Relaxed surfaces of MnAl (P4/mmm)

Miller indices refer to the conventional cell with roughly a = 2.8 Å, c = 3.5 Å. A slab's termination, or an adsorbate's site, needn't be the most stable one. Unless it was free, the lattice is the bulk crystal's, which may come from another functional.

A (101) slab with Cl added as an adsorbate (16 Al, 1 Cl and 16 Mn atoms, net moment 1.1 μB), relaxed in RPBE with the first 16 atoms held:
33
Lattice="5.6035 0 0 0 8.9353 0 0 0 20.8271" pbc="T T F"
Al 1.401 0.454 5.761
Al 4.203 0.454 5.761
Al 1.401 4.922 5.761
Al 4.203 4.922 5.761
Mn 0 2.681 5.931
Mn 2.802 2.681 5.931
Mn 0 7.149 5.931
Mn 2.802 7.149 5.931
Mn 0 0.979 8.058
Mn 2.802 0.979 8.058
Al 1.401 3.229 8.095
Al 4.203 3.229 8.095
Mn 0 5.446 8.058
Mn 2.802 5.446 8.058
Al 1.401 7.696 8.095
Al 4.203 7.696 8.095
Al 1.401 1.423 10.21
Al 4.203 1.391 10.204
Mn 2.814 3.655 10.236
Mn 5.592 3.655 10.236
Al 1.401 5.866 10.263
Al 4.203 5.884 10.286
Mn 0.02 8.114 10.31
Mn 2.782 8.114 10.31
Mn 2.824 1.925 12.337
Mn 5.581 1.925 12.337
Al 1.401 4.062 12.467
Al 4.203 4.114 12.529
Mn 2.805 6.378 12.504
Mn 5.6 6.378 12.504
Al 4.203 8.666 12.51
Al 1.401 8.746 12.568
Cl 1.401 7.085 14.44

A (101) slab with Cl added as an adsorbate (16 Al, 1 Cl and 16 Mn atoms, net moment 0.3 μB), relaxed in RPBE with the first 16 atoms held:
33
Lattice="5.6035 0 0 0 8.9353 0 0 0 20.8271" pbc="T T F"
Al 1.401 0.454 5.761
Al 4.203 0.454 5.761
Al 1.401 4.922 5.761
Al 4.203 4.922 5.761
Mn 0 2.681 5.931
Mn 2.802 2.681 5.931
Mn 0 7.149 5.931
Mn 2.802 7.149 5.931
Mn 0 0.979 8.058
Mn 2.802 0.979 8.058
Al 1.401 3.229 8.095
Al 4.203 3.229 8.095
Mn 0 5.446 8.058
Mn 2.802 5.446 8.058
Al 1.401 7.696 8.095
Al 4.203 7.696 8.095
Al 1.401 5.874 10.215
Al 4.203 5.862 10.21
Mn 2.807 8.129 10.25
Mn 5.599 8.129 10.25
Al 1.401 1.402 10.258
Al 4.203 1.42 10.268
Mn 0.005 3.64 10.279
Mn 2.797 3.64 10.279
Mn 2.825 6.382 12.347
Mn 5.58 6.382 12.347
Mn 0.025 1.972 12.456
Mn 2.777 1.972 12.456
Al 1.401 4.222 12.498
Al 4.203 4.175 12.533
Al 1.401 8.482 12.489
Al 4.203 8.589 12.475
Cl 1.401 1.137 14.343

A (101) slab (16 Al and 16 Mn atoms), relaxed in RPBE with the first 16 atoms held:
32
Lattice="5.6035 0 0 0 8.9353 0 0 0 20.8271" pbc="T T F"
Al 1.401 0.454 5.761
Al 4.203 0.454 5.761
Al 1.401 4.922 5.761
Al 4.203 4.922 5.761
Mn 0 2.681 5.931
Mn 2.802 2.681 5.931
Mn 0 7.149 5.931
Mn 2.802 7.149 5.931
Mn 0 0.979 8.058
Mn 2.802 0.979 8.058
Al 1.401 3.229 8.095
Al 4.203 3.229 8.095
Mn 0 5.446 8.058
Mn 2.802 5.446 8.058
Al 1.401 7.696 8.095
Al 4.203 7.696 8.095
Al 1.401 1.394 10.236
Al 4.203 1.393 10.235
Al 1.401 5.86 10.24
Al 4.203 5.86 10.24
Mn 2.802 3.642 10.269
Mn 5.603 3.642 10.269
Mn 0 8.11 10.27
Mn 2.802 8.11 10.27
Mn 2.803 1.944 12.398
Mn 5.603 1.944 12.398
Mn 0 6.412 12.406
Mn 2.802 6.412 12.406
Al 1.401 4.165 12.564
Al 4.203 4.166 12.569
Al 1.401 8.639 12.567
Al 4.203 8.638 12.571
